Relaxed structures from a DFT study of AlMe2Cl adsorbed on fluorinated anatase TiO2(001), with 4.7 terminal F per nm²

They can include metastable forms and reference structures, such as a clean host or a free molecule. Learned potentials proposed many of the starting structures, and made any amorphous part.

A slab (AlC2ClF12H6O66Ti36), relaxed in r2SCAN+rVV10 with the first 57 atoms held:
124
Lattice="11.3252 0 0 0 11.3252 0 0 0 31" pbc="T T F"
F 3.768 4.335 5.008
F 7.544 4.325 5
F 11.319 4.337 5.009
F 3.769 6.906 5.009
F 7.546 6.896 5.016
F 11.319 6.907 5.008
O 3.77 1.609 5.82
O 7.545 1.607 5.821
O 11.318 1.609 5.819
O 3.769 9.633 5.819
O 7.543 9.63 5.817
O 11.322 9.633 5.818
Ti 3.769 3.296 6.407
Ti 7.545 3.295 6.405
Ti 11.319 3.296 6.407
Ti 3.769 7.946 6.407
Ti 7.545 7.944 6.408
Ti 11.32 7.946 6.406
Ti 3.769 11.283 6.59
Ti 7.544 11.28 6.59
Ti 11.319 11.283 6.589
O 1.882 3.5 6.858
O 5.658 3.503 6.857
O 9.432 3.503 6.857
O 1.882 7.74 6.858
O 5.657 7.74 6.858
O 9.433 7.743 6.859
O 1.882 11.284 6.949
O 5.657 11.283 6.949
O 9.432 11.28 6.949
O 3.77 3.715 8.383
O 7.545 3.715 8.383
O 11.32 3.714 8.383
O 3.77 7.529 8.384
O 7.545 7.529 8.384
O 11.32 7.528 8.384
O 3.769 11.283 8.504
O 7.545 11.282 8.504
O 11.319 11.285 8.504
Ti 1.884 3.74 8.813
Ti 5.659 3.74 8.813
Ti 9.433 3.74 8.813
Ti 1.882 7.504 8.814
Ti 5.657 7.505 8.814
Ti 9.433 7.505 8.814
Ti 1.882 11.285 8.899
Ti 5.657 11.286 8.899
Ti 9.432 11.286 8.899
O 1.883 5.622 9.229
O 5.657 5.622 9.229
O 9.433 5.622 9.229
O 1.882 1.847 9.27
O 5.657 1.847 9.27
O 9.431 1.847 9.27
O 1.881 9.396 9.271
O 5.657 9.396 9.271
O 9.433 9.396 9.272
O 1.901 3.741 10.806
O 5.657 3.739 10.802
O 9.414 3.741 10.806
O 1.876 7.501 10.843
O 5.657 7.499 10.848
O 9.438 7.501 10.844
O 1.913 11.289 10.856
O 5.657 11.289 10.857
O 9.401 11.289 10.856
Ti 1.89 1.869 11.194
Ti 5.657 1.866 11.196
Ti 9.424 1.869 11.195
Ti 1.884 5.631 11.268
Ti 5.657 5.623 11.26
Ti 9.43 5.631 11.267
Ti 1.888 9.376 11.283
Ti 5.657 9.373 11.281
Ti 9.427 9.376 11.283
O 11.32 1.847 11.574
O 3.774 1.866 11.595
O 7.54 1.867 11.596
O 11.32 5.532 11.666
O 3.772 5.578 11.686
O 7.542 5.578 11.685
O 3.777 9.416 11.707
O 7.538 9.416 11.707
O 11.32 9.473 11.668
O 1.883 1.873 13.152
O 5.657 1.875 13.158
O 9.431 1.872 13.152
O 5.657 5.421 13.216
O 1.894 5.52 13.235
O 9.421 5.519 13.234
O 1.896 9.506 13.248
O 9.418 9.506 13.249
O 5.657 9.575 13.252
Ti 11.32 1.837 13.46
Ti 3.769 1.861 13.501
Ti 7.545 1.861 13.501
Ti 11.32 5.397 13.644
F 11.32 7.538 13.583
Ti 3.772 5.215 13.668
Ti 7.543 5.215 13.668
Ti 11.32 9.594 13.655
Ti 3.771 9.812 13.693
Ti 7.543 9.812 13.694
O 11.32 0.061 13.998
O 11.32 3.644 14.023
O 3.759 0.189 14.236
O 7.556 0.189 14.236
O 3.752 3.529 14.255
O 7.562 3.529 14.255
F 3.808 6.253 15.074
F 7.507 6.254 15.073
F 3.772 8.837 15.144
F 7.542 8.838 15.144
F 11.316 5.915 15.525
Cl -0.001 9.175 16.023
Al 11.317 7.021 16.95
H 2.543 7.125 17.074
H 8.767 7.14 17.066
C 1.74 6.863 17.767
C 9.566 6.874 17.762
H 1.932 5.845 18.119
H 9.367 5.857 18.113
H 1.831 7.523 18.634
H 9.476 7.534 18.629

A slab (AlC2ClF12H6O66Ti36), relaxed in r2SCAN+rVV10 with the first 57 atoms held:
124
Lattice="11.3252 0 0 0 11.3252 0 0 0 31" pbc="T T F"
F 3.768 4.335 5.008
F 7.544 4.325 5
F 11.319 4.337 5.009
F 3.769 6.906 5.009
F 7.546 6.896 5.016
F 11.319 6.907 5.008
O 3.77 1.609 5.82
O 7.545 1.607 5.821
O 11.318 1.609 5.819
O 3.769 9.633 5.819
O 7.543 9.63 5.817
O 11.322 9.633 5.818
Ti 3.769 3.296 6.407
Ti 7.545 3.295 6.405
Ti 11.319 3.296 6.407
Ti 3.769 7.946 6.407
Ti 7.545 7.944 6.408
Ti 11.32 7.946 6.406
Ti 3.769 11.283 6.59
Ti 7.544 11.28 6.59
Ti 11.319 11.283 6.589
O 1.882 3.5 6.858
O 5.658 3.503 6.857
O 9.432 3.503 6.857
O 1.882 7.74 6.858
O 5.657 7.74 6.858
O 9.433 7.743 6.859
O 1.882 11.284 6.949
O 5.657 11.283 6.949
O 9.432 11.28 6.949
O 3.77 3.715 8.383
O 7.545 3.715 8.383
O 11.32 3.714 8.383
O 3.77 7.529 8.384
O 7.545 7.529 8.384
O 11.32 7.528 8.384
O 3.769 11.283 8.504
O 7.545 11.282 8.504
O 11.319 11.285 8.504
Ti 1.884 3.74 8.813
Ti 5.659 3.74 8.813
Ti 9.433 3.74 8.813
Ti 1.882 7.504 8.814
Ti 5.657 7.505 8.814
Ti 9.433 7.505 8.814
Ti 1.882 11.285 8.899
Ti 5.657 11.286 8.899
Ti 9.432 11.286 8.899
O 1.883 5.622 9.229
O 5.657 5.622 9.229
O 9.433 5.622 9.229
O 1.882 1.847 9.27
O 5.657 1.847 9.27
O 9.431 1.847 9.27
O 1.881 9.396 9.271
O 5.657 9.396 9.271
O 9.433 9.396 9.272
O 1.882 3.743 10.812
O 5.62 3.742 10.796
O 9.47 3.742 10.796
O 1.883 7.502 10.846
O 5.671 7.492 10.848
O 9.418 7.492 10.848
O 1.882 11.287 10.852
O 5.646 11.292 10.861
O 9.443 11.292 10.861
Ti 1.882 1.866 11.198
Ti 5.646 1.862 11.194
Ti 9.443 1.862 11.193
Ti 1.883 5.637 11.261
Ti 5.635 5.618 11.254
Ti 9.456 5.617 11.253
Ti 1.882 9.383 11.29
Ti 5.686 9.369 11.292
Ti 9.403 9.368 11.292
O 3.765 1.845 11.595
O 11.324 1.845 11.596
O 7.545 1.891 11.573
O 7.545 5.507 11.666
O 3.767 5.59 11.689
O 11.324 5.591 11.689
O 3.772 9.403 11.719
O 7.545 9.442 11.659
O 11.318 9.402 11.719
O 5.656 1.95 13.145
O 9.433 1.957 13.145
O 1.882 1.849 13.155
O 1.883 5.507 13.232
O 5.656 5.471 13.231
O 9.434 5.463 13.229
O 1.882 9.651 13.24
O 5.668 9.558 13.255
O 9.422 9.557 13.255
Ti 3.77 1.868 13.503
Ti 7.545 1.905 13.461
Ti 11.319 1.87 13.504
Ti 7.545 5.537 13.607
F 7.544 7.423 13.573
Ti 0.006 5.235 13.683
Ti 3.759 5.235 13.684
Ti 3.778 9.833 13.678
Ti 11.311 9.834 13.678
Ti 7.545 9.717 13.762
O 7.545 0.19 14.049
O 3.814 0.208 14.247
O 11.273 0.209 14.246
O 3.724 3.55 14.232
O 0.043 3.551 14.235
O 7.536 3.647 14.257
F 3.798 6.213 15.13
F 11.289 6.219 15.125
F 0.024 8.801 15.084
F 3.74 8.796 15.08
F 7.544 9.205 15.439
Cl 7.579 5.918 16.032
Al 7.536 3.655 16.125
H 9.36 1.867 16.311
H 5.634 1.96 16.365
H 10.094 3.464 16.471
H 4.976 3.592 16.504
C 9.215 2.872 16.732
C 5.83 2.964 16.764
H 9.215 2.74 17.817
H 5.839 2.855 17.852

A slab (AlC2ClF12H6O66Ti36), relaxed in r2SCAN+rVV10 with the first 57 atoms held:
124
Lattice="11.3252 0 0 0 11.3252 0 0 0 31" pbc="T T F"
F 3.768 4.335 5.008
F 7.544 4.325 5
F 11.319 4.337 5.009
F 3.769 6.906 5.009
F 7.546 6.896 5.016
F 11.319 6.907 5.008
O 3.77 1.609 5.82
O 7.545 1.607 5.821
O 11.318 1.609 5.819
O 3.769 9.633 5.819
O 7.543 9.63 5.817
O 11.322 9.633 5.818
Ti 3.769 3.296 6.407
Ti 7.545 3.295 6.405
Ti 11.319 3.296 6.407
Ti 3.769 7.946 6.407
Ti 7.545 7.944 6.408
Ti 11.32 7.946 6.406
Ti 3.769 11.283 6.59
Ti 7.544 11.28 6.59
Ti 11.319 11.283 6.589
O 1.882 3.5 6.858
O 5.658 3.503 6.857
O 9.432 3.503 6.857
O 1.882 7.74 6.858
O 5.657 7.74 6.858
O 9.433 7.743 6.859
O 1.882 11.284 6.949
O 5.657 11.283 6.949
O 9.432 11.28 6.949
O 3.77 3.715 8.383
O 7.545 3.715 8.383
O 11.32 3.714 8.383
O 3.77 7.529 8.384
O 7.545 7.529 8.384
O 11.32 7.528 8.384
O 3.769 11.283 8.504
O 7.545 11.282 8.504
O 11.319 11.285 8.504
Ti 1.884 3.74 8.813
Ti 5.659 3.74 8.813
Ti 9.433 3.74 8.813
Ti 1.882 7.504 8.814
Ti 5.657 7.505 8.814
Ti 9.433 7.505 8.814
Ti 1.882 11.285 8.899
Ti 5.657 11.286 8.899
Ti 9.432 11.286 8.899
O 1.883 5.622 9.229
O 5.657 5.622 9.229
O 9.433 5.622 9.229
O 1.882 1.847 9.27
O 5.657 1.847 9.27
O 9.431 1.847 9.27
O 1.881 9.396 9.271
O 5.657 9.396 9.271
O 9.433 9.396 9.272
O 1.882 3.736 10.807
O 5.621 3.747 10.8
O 9.47 3.747 10.8
O 1.883 7.504 10.846
O 5.603 7.494 10.827
O 9.487 7.494 10.827
O 1.883 11.292 10.854
O 5.698 11.287 10.873
O 9.392 11.287 10.874
Ti 1.882 1.865 11.209
Ti 5.709 1.86 11.22
Ti 9.381 1.86 11.22
Ti 1.882 5.629 11.243
Ti 5.588 5.618 11.232
Ti 9.502 5.618 11.232
Ti 1.883 9.384 11.279
Ti 5.652 9.358 11.28
Ti 9.439 9.358 11.28
O 3.781 1.849 11.607
O 11.309 1.848 11.607
O 7.545 1.983 11.613
O 7.545 5.596 11.611
O 0.019 5.562 11.664
O 3.746 5.562 11.664
O 7.545 9.316 11.655
O 0.001 9.445 11.695
O 3.764 9.444 11.695
O 1.882 1.865 13.168
O 9.412 1.949 13.185
O 5.678 1.95 13.185
O 1.882 5.506 13.224
O 5.623 5.575 13.193
O 9.467 5.575 13.194
O 1.883 9.575 13.246
O 5.641 9.405 13.254
O 9.45 9.406 13.253
Ti 3.784 1.873 13.493
Ti 11.306 1.872 13.493
Ti 7.545 5.531 13.465
O 7.545 0.045 13.61
Ti 7.545 2.01 13.644
Ti 7.545 9.666 13.614
Ti 0.009 5.245 13.677
Ti 3.756 5.246 13.676
Ti 3.774 9.805 13.686
Ti 11.316 9.805 13.685
O 7.546 3.819 14.046
F 7.545 7.311 14.089
O 3.828 0.185 14.206
O 11.262 0.185 14.207
O 0.005 3.561 14.231
O 3.759 3.562 14.231
F 3.77 6.249 15.109
F 11.319 6.245 15.111
F 0.032 8.851 15.151
F 3.734 8.855 15.154
F 7.552 9.634 15.573
Cl 7.541 1.608 16.044
Al 7.584 10.762 16.978
H 10.133 10.828 16.953
H 5.037 10.745 17.085
C 9.371 10.642 17.715
C 5.843 10.611 17.812
H 9.573 9.65 18.128
H 5.698 9.626 18.265
H 9.533 0.042 18.517
H 5.697 0.03 18.599
